Relaxed structures: amorphous SiO2/HfO2 with an oxide layer of 75% Ac and 25% Ta

Each slab has the added oxide between SiO2 below and HfO2 above. Learned potentials melted, quenched and relaxed it. DFT then relaxed only its middle, for up to 12 steps.

A slab (Ac6Hf24O110Si24Ta2), relaxed in r2SCAN:
166
Lattice="10.5 0 0 0 10.5 0 0 0 30" pbc="T T F"
O 8.124 0.929 5.292
O 7.974 6.078 5.436
O 9.106 3.44 5.492
O 7.489 8.835 5.509
O 5.513 0.102 5.605
O 0.269 1.223 5.564
Si 9.298 1.867 5.93
Si 7.098 10.354 5.954
O 2.879 0.58 6.104
O 4.642 2.486 6.197
Si 8.251 4.642 6.214
O 5.643 7.14 6.229
Si 7.268 7.373 6.189
O 6.774 4.021 6.414
O 1.047 9.253 6.369
Si 1.318 0.357 6.484
Si 4.408 0.924 6.488
O 4.247 4.987 6.451
O 2.831 7.26 6.548
Si 5.257 3.793 6.883
Si 4.265 6.544 6.871
Si 1.547 7.996 7.275
O 7.22 0.104 7.565
O 9.171 1.807 7.55
O 9.016 5.047 7.604
O 0.276 7.023 7.557
O 8.074 7.434 7.623
O 1.049 0.831 8.021
O 4.71 0.629 8.078
Si 9.333 6.546 8.177
O 5.75 8.758 8.382
O 5.366 3.629 8.496
O 4.401 6.579 8.493
Si 6.03 10.327 8.619
Si 10.263 1.562 8.702
O 2.059 8.61 8.682
O 0.19 3.101 9.113
O 2.837 3.448 9.055
Si 5.07 7.698 9.401
Si 4.322 3.385 9.716
O 9.448 6.515 9.817
O 9.716 0.65 9.883
Si 1.469 3.602 9.951
O 6.547 0.199 10.072
O 6.195 6.894 10.215
Si 2.435 8.826 10.256
O 3.986 8.319 10.427
O 4.195 2.012 10.639
O 2.431 10.42 10.629
O 1.52 5.015 10.651
O 4.894 4.521 10.796
O 7.641 4.916 10.948
Si 6.131 5.515 11.044
O 1.629 2.414 11.064
Si 8.953 5.859 11.236
Si 2.824 1.361 11.263
O 1.43 8.092 11.269
Ac 9.749 9.544 11.481
Si 6.541 0.742 11.605
O 6.676 2.25 11.909
O 8.327 7.229 12.027
O 9.885 5.248 12.424
O 5.339 10.477 12.401
O 7.598 10.267 12.526
O 5.983 6.021 12.602
Ac 1.853 5.911 12.767
O 2.75 1.269 12.908
O 0.076 0.476 13.152
Si 7.289 6.859 13.226
Si 6.253 9.842 13.609
O 3.623 4.15 13.665
Si 1.535 0.538 13.771
O 6.7 8.203 13.875
O 2.075 9.523 13.949
Ac 6.141 3.245 14.025
O 8.619 3.212 14.216
O 0.988 4.125 14.157
O 7.829 5.803 14.31
O 4.809 9.561 14.566
Ta 9.762 4.614 14.679
O 3.39 7.35 14.662
O 6.782 0.396 14.805
Si 3.306 8.938 14.799
Ta 2.675 3.109 14.882
O 1.406 1.532 15.063
O 10.311 6.428 15.133
O 4.158 1.934 15.232
O 9.816 9.446 15.501
Ac 9.147 1.145 15.733
Ac 5.56 6.879 15.93
O 5.918 4.582 16.142
Hf 5.171 0.468 16.265
O 3.191 9.601 16.268
O 9.783 3.907 16.48
O 2.645 3.981 16.474
Hf 9.94 7.849 16.479
O 7.893 7.669 16.638
O 6.351 2.056 16.896
O 5.799 9.168 17.056
O 1.051 8.436 17.611
Hf 6.046 3.736 17.932
O 8.175 0.135 18.096
O 4.256 0.526 18.123
O 1.06 0.586 18.108
O 0.917 5.604 18.126
O 4.444 5.785 18.12
Hf 2.548 9.78 18.143
Hf 7.355 8.843 18.182
Hf 2.705 4.542 18.425
O 7.874 4.79 18.388
Hf 9.966 4.227 18.486
O 4.2 3.167 18.838
O 8.978 7.652 18.887
O 1.298 3.272 19.168
O 9.447 2.444 19.294
O 3.217 8.25 19.386
O 6.353 7.657 19.476
O 6.498 2.478 19.617
Hf 7.993 1.133 19.815
Hf 0.791 1.418 19.818
Hf 4.697 1.42 19.842
Ac 0.793 7.398 19.776
Hf 7.831 6.188 19.852
Hf 4.51 6.772 19.875
O 2.689 0.441 20.234
O 6.23 0.028 20.3
O 9.669 5.331 20.301
O 2.837 5.539 20.278
O 9.769 0.097 20.414
O 6.081 5.314 20.396
O 0.972 1.29 21.994
O 4.471 1.297 21.99
O 7.972 1.297 21.992
O 0.975 6.54 21.998
O 4.472 6.548 21.995
O 7.971 6.549 21.998
O 0.974 4.014 22.188
O 4.473 4.022 22.191
O 7.976 4.023 22.186
O 0.972 9.264 22.179
O 4.473 9.27 22.193
O 7.971 9.271 22.191
Hf 2.722 5.135 22.48
Hf 6.224 5.139 22.476
Hf 9.726 5.137 22.479
Hf 2.721 10.384 22.472
Hf 6.222 10.387 22.478
Hf 9.723 10.386 22.473
Hf 0.972 2.546 23.579
Hf 4.471 2.549 23.576
Hf 7.973 2.553 23.575
Hf 0.972 7.801 23.577
Hf 4.472 7.799 23.582
Hf 7.972 7.802 23.582
O 2.721 1.254 23.944
O 6.219 1.259 23.947
O 9.721 1.256 23.946
O 2.72 3.696 24.008
O 6.225 3.699 24
O 9.723 3.698 24.005
O 2.725 6.506 23.952
O 6.22 6.508 23.95
O 9.723 6.508 23.951
O 2.717 8.949 24.003
O 6.223 8.95 24.01
O 9.726 8.951 24.002

A slab (Ac6Hf24O110Si24Ta2), relaxed in r2SCAN:
166
Lattice="10.5 0 0 0 10.5 0 0 0 30" pbc="T T F"
O 7.371 4.934 5.404
O 4.651 5.591 5.376
O 9.384 2.866 5.646
O 2.756 3.813 5.612
O 6.246 7.569 5.591
O 1.428 1.684 5.652
O 9.777 0.232 5.916
Si 6.162 5.963 5.894
O 4.251 1.66 6.078
Si 10.389 1.69 6.22
Si 8.045 3.649 6.233
Si 3.29 5.213 6.195
O 2.093 6.323 6.207
O 6.211 10.37 6.217
Si 2.782 2.344 6.3
O 6.855 2.518 6.256
O 8.3 8.687 6.364
Si 6.706 8.83 6.537
O 0.492 8.458 6.554
Si 5.757 1.38 6.691
Si 9.676 9.382 6.8
Si 1.117 7.121 7.246
O 6.214 5.723 7.499
O 8.59 4.231 7.673
O 3.717 4.89 7.725
O 10.267 6.33 7.732
O 10.495 1.789 7.852
O 2.528 2.356 7.919
O 6.161 8.542 8.034
O 5.701 1.542 8.304
O 9.468 9.701 8.37
O 0.676 4.146 8.536
Si 9.78 4.975 8.498
Si 5.046 5.304 8.531
O 2.06 7.514 8.517
Si 1.121 2.605 8.693
O 3.937 9.192 8.909
Si 5.201 8.244 9.26
O 1.381 9.937 9.259
O 5.39 3.985 9.42
O 4.806 6.646 9.437
Si 2.476 8.772 9.424
Si 5.35 2.36 9.708
Si 10.35 9.551 9.684
O 9.356 5.439 9.968
O 10.357 8.015 10.198
O 3.909 1.906 10.334
O 1.317 2.338 10.257
O 7.918 7.432 10.686
O 5.688 8.63 10.744
O 9.87 0.108 10.771
Si 9.415 6.818 10.831
O 6.387 2.06 10.924
O 2.642 8.483 11.018
Si 2.555 1.944 11.215
Si 7.02 8.357 11.645
O 2.095 0.546 11.885
O 7.69 9.779 11.957
Si 9.028 0.198 12.132
O 8.551 1.745 12.338
O 9.867 6.549 12.319
Si 2.564 9.565 12.319
Si 7.009 2.331 12.424
O 2.746 3.031 12.42
O 6.825 3.887 12.848
O 4.087 9.675 12.812
Ac 4.154 7.083 12.919
O 6.579 7.553 12.962
O 1.761 8.66 13.36
O 9.814 10.186 13.429
O 6.467 1.526 13.746
Si 2.355 3.737 13.828
O 2.817 5.268 13.95
O 0.731 3.676 14.051
Ac 10.208 7.657 14.28
Hf 6.99 4.466 14.777
Ac 4.815 0.209 14.871
O 8.718 3.332 14.884
O 5.448 5.792 14.914
O 4.961 8.301 14.876
O 8.071 8.795 14.948
O 8.042 6.107 14.985
O 3.06 2.955 15.13
Ta 6.694 7.555 15.206
Ac 8.659 0.728 15.328
Si 10.213 3.663 15.316
O 2.36 0.246 15.486
O 1.951 7.487 15.809
O 0.078 2.267 16.165
O 10.434 4.901 16.319
O 6.7 0.084 16.504
Ac 3.408 5.52 16.522
Ta 2.009 9.163 16.534
Hf 1.952 1.981 16.586
O 6.55 3.858 16.693
O 0.154 9.68 16.73
O 6.545 7.852 17.048
O 3.81 9.287 17.17
O 2.108 3.647 17.697
Hf 7.059 9.475 18.107
O 2.252 0.898 18.235
O 1.586 6.107 18.347
O 8.757 0.435 18.388
Hf 0.018 4.8 18.387
O 5.148 5.83 18.383
O 8.803 8.329 18.408
Hf 6.55 4.366 18.569
O 8.613 5.461 18.593
O 1.725 8.81 18.576
O 5.417 0.038 18.842
Hf 10.305 9.567 18.836
Hf 3.498 9.938 19.056
O 4.865 3.178 19.209
O 10.342 3.014 19.293
O 7.343 2.812 19.613
O 6.76 8.107 19.839
Hf 8.969 1.659 20.01
Ac 2.423 3.003 20.044
Hf 8.554 7.003 19.962
Hf 5.669 1.576 20.11
Hf 5.185 6.837 20.103
Hf 1.744 7.075 20.056
O 3.643 8.2 20.099
O 10.428 8.05 20.238
O 10.489 0.341 20.463
O 0.226 5.532 20.459
O 6.917 5.622 20.523
O 7.279 0.453 20.623
O 3.691 0.806 20.565
O 3.431 5.615 20.592
O 1.843 1.641 22.198
O 5.338 1.64 22.192
O 8.847 1.643 22.19
O 1.844 6.89 22.195
O 5.341 6.891 22.195
O 8.844 6.894 22.192
O 1.842 4.368 22.388
O 5.339 4.369 22.384
O 8.84 4.371 22.385
O 1.844 9.617 22.386
O 5.34 9.619 22.39
O 8.843 9.623 22.386
Hf 0.095 0.239 22.679
Hf 3.591 0.237 22.684
Hf 7.091 0.236 22.677
Hf 0.091 5.488 22.678
Hf 3.59 5.489 22.68
Hf 7.09 5.488 22.678
Hf 1.841 2.903 23.78
Hf 5.339 2.902 23.773
Hf 8.841 2.901 23.773
Hf 1.842 8.152 23.778
Hf 5.341 8.152 23.779
Hf 8.842 8.155 23.774
O 0.091 1.613 24.15
O 7.092 1.613 24.143
O 0.092 6.865 24.146
O 3.591 6.863 24.15
O 7.093 6.863 24.146
O 3.592 1.614 24.152
O 0.089 4.054 24.203
O 3.591 4.055 24.206
O 7.088 4.052 24.199
O 0.092 9.306 24.204
O 3.59 9.304 24.21
O 7.092 9.304 24.203

A slab (Ac6Hf24O110Si24Ta2), relaxed in r2SCAN:
166
Lattice="10.5 0 0 0 10.5 0 0 0 30" pbc="T T F"
O 0.847 8.879 5.202
O 0.932 1.259 5.418
O 0.265 6.257 5.529
O 2.784 7.264 5.544
Si 1.23 7.497 5.972
O 1.045 3.868 6.123
Si 0.783 10.255 6.053
O 8.918 4.305 6.191
O 5.348 8.243 6.154
O 4.71 5.647 6.282
Si 10.377 4.962 6.436
Si 4.135 7.156 6.401
Si 1.398 2.364 6.547
O 9.794 10.191 6.649
O 8.168 1.87 6.773
O 2.973 2.084 6.848
O 4.761 0.127 6.939
O 6.418 3.913 6.969
Si 7.937 3.423 7.146
O 2.071 10.156 7.071
Si 5.804 9.42 7.222
O 7.31 9.97 7.154
Si 8.584 0.428 7.396
Si 3.33 0.616 7.478
Si 5.347 4.935 7.598
O 1.03 7.616 7.602
O 0.608 2.029 7.928
O 10.328 5.417 7.998
O 3.703 7.353 7.96
O 4.253 4.157 8.507
O 5.888 6.121 8.62
O 8.192 3.64 8.719
O 5.713 8.797 8.726
Si 0.256 6.779 8.767
O 9.165 0.664 8.918
Si 4.938 7.411 9.017
O 3.46 0.611 9.085
Si 10.213 1.772 9.427
O 9.564 7.39 9.666
O 1.539 6.362 9.782
Si 4.833 3.841 10.084
Si 8.148 3.932 10.275
O 0.641 0.96 10.458
O 9.381 2.799 10.511
O 6.462 3.915 10.485
O 4.438 7.512 10.51
Si 3.85 0.874 10.614
O 4.46 2.364 10.629
O 3.905 4.972 10.787
O 8.663 5.318 10.947
Si 2.316 5.436 10.855
O 1.469 4.058 11.025
O 4.852 10.181 11.084
Si 9.08 6.902 11.185
Si 4.558 8.675 11.619
O 2.718 0.721 11.763
O 7.94 7.798 11.877
Si 1.107 0.587 11.96
O 10.382 7.124 12.137
O 2.295 5.997 12.398
O 3.162 8.543 12.428
O 0.516 9.701 12.537
O 5.667 8.355 12.674
Ta 1.5 3.589 12.913
O 0.768 1.781 13.03
Si 0.151 8.27 13.294
Si 2.824 7.227 13.376
Si 7.084 7.82 13.351
O 3.159 3.361 13.56
O 7.058 6.328 13.905
O 0.446 4.324 14.167
O 1.49 7.778 14.157
O 4.013 6.796 14.288
O 6.026 1.923 14.365
O 9.513 8.252 14.371
O 7.071 9.013 14.468
Ac 5.14 4.653 14.631
Ac 4.975 10.263 14.688
O 7.622 3.922 15.272
O 2.808 10.068 15.549
Ac 9.193 5.704 15.69
O 8.767 1.374 15.775
Ac 0.773 1.969 15.914
Ta 7.075 2.217 15.87
O 3.04 4.55 16.156
Ac 8.535 9.346 16.485
Hf 1.831 8.72 16.615
O 6.169 0.597 16.774
O 5.728 3.437 16.835
O 7.632 7.08 16.846
O 0.251 7.47 16.917
O 0.452 10.326 16.95
O 10.41 3.785 17.006
O 3.144 7.146 17.012
Si 2.886 5.569 17.34
Ac 5.798 7.19 18.318
O 1.647 5.457 18.438
O 4.068 5.223 18.517
O 1.546 1.98 18.584
O 7.086 9.32 18.582
O 1.759 8.937 18.652
O 4.4 9.223 18.723
O 4.244 1.843 18.766
O 9.59 1.808 18.807
Hf 5.415 3.55 18.78
Hf 0.21 3.658 18.943
O 9.629 5.547 18.87
O 9.674 8.977 18.904
Hf 0.451 0.192 19.046
Hf 5.695 0.278 19.04
Hf 0.323 7.23 19.015
O 6.824 2.154 19.116
O 6.775 4.912 19.321
Hf 2.925 1.968 20.265
O 7.15 7.295 20.348
Hf 3.143 8.938 20.27
Hf 8.201 8.988 20.32
Hf 8.334 1.788 20.363
O 1.75 3.769 20.42
Hf 2.97 5.471 20.357
Hf 8.285 5.621 20.365
O 1.808 7.153 20.413
O 1.877 0.194 20.474
O 7.064 0.181 20.65
O 4.35 3.716 20.713
O 9.315 3.679 20.683
O 4.292 7.164 20.721
O 4.381 0.225 20.788
O 9.65 0.204 20.784
O 9.637 7.249 20.8
O 3.191 1.967 22.434
O 8.439 1.965 22.431
O 3.186 5.458 22.436
O 8.436 5.458 22.438
O 3.19 8.957 22.438
O 8.438 8.956 22.436
O 0.464 1.961 22.631
O 5.715 1.96 22.626
O 0.462 5.46 22.64
O 5.713 5.459 22.633
O 0.464 8.958 22.634
O 5.714 8.959 22.631
Hf 4.602 0.21 22.92
Hf 9.852 0.21 22.918
Hf 4.598 3.709 22.919
Hf 9.849 3.709 22.923
Hf 4.599 7.207 22.92
Hf 9.849 7.209 22.926
Hf 1.936 1.96 24.018
Hf 7.186 1.96 24.015
Hf 1.935 5.458 24.023
Hf 7.184 5.458 24.021
Hf 1.935 8.958 24.021
Hf 7.184 8.958 24.019
O 0.789 0.21 24.444
O 3.229 0.212 24.39
O 6.039 0.211 24.444
O 8.478 0.212 24.385
O 3.227 3.709 24.393
O 6.037 3.708 24.444
O 8.478 3.708 24.395
O 3.226 7.208 24.391
O 6.036 7.21 24.447
O 8.476 7.209 24.396
O 0.786 3.708 24.45
O 0.786 7.211 24.454
